Ce2GeCl2 (P-3m1)

Ce2GeCl2 was derived from La2GeBr2 (P-3m1; itself a constructed crystal) by replacing La by Ce, then replacing Br by Cl.

How was it computed?
VASP relaxed the cell in rev-vdW-DF2, with PBE PAW potentials (Cl, Ge_d, Ce), a 500 eV cutoff, Gaussian smearing of 0.1 eV. That geometry also served for PBEsol+SOC (VASP) and MS1 (VASP). A copy was also relaxed with r2SCAN+D3(BJ) (GPAW).

Computing times, on virtual CPUs of a shared Intel Xeon server
Method | k-points | One run
rev-vdW-DF2 (VASP) | 11×11×4 | not given
PBEsol+SOC (VASP) | 11×11×4 | not given
r2SCAN+D3(BJ) (GPAW) | 11×11×4 | 4.9 min on 8 CPUs
MS1 (VASP) | 11×11×4 | not given
HSE06+D3(BJ) (VASP) | 10×10×4 | not given
One run is the wall time to compute the 5-atom cell from scratch, at fixed geometry with those k-points, plus any analysis of its bands, orbitals and charges, which differs between methods. HSE06+D3(BJ) (VASP) takes its exact exchange from every second k-point along each axis.

MS1 is a meta-GGA “made simple”, with one fitted parameter. The density of states is a broadened average over interpolated bands, and can be 20% or more from the value at the Fermi level itself. The spins were started parallel, and another order may lie lower.

What does the calculation predict?
Property | Method and value
Formation energy (eV/atom) | rev-vdW-DF2 gives −1.603, r2SCAN+D3(BJ) gives −1.762
Spin moment per atom (μB) | rev-vdW-DF2 gives 0.37, PBEsol+SOC gives 0.35, r2SCAN+D3(BJ) gives 0.39, MS1 gives 0.40
Volume per atom (Å³) | rev-vdW-DF2 gives 27.87, r2SCAN+D3(BJ) gives 28.00
Density of states at E_F (states/eV per atom) | rev-vdW-DF2 gives 2.71, PBEsol+SOC gives 3.06, r2SCAN+D3(BJ) gives 3.34, MS1 gives 0.80

It has no band gap in rev-vdW-DF2, and the states at the Fermi level are mainly Ce f.

Where are the atoms?
The crystal is trigonal, P-3m1 (No. 164), with a = 4.215 Å, c = 9.057 Å. Its sites are Ge 1a (0, 0, 0); Cl 2d (1/3, 2/3, 0.357); Ce 2d (2/3, 1/3, 0.186).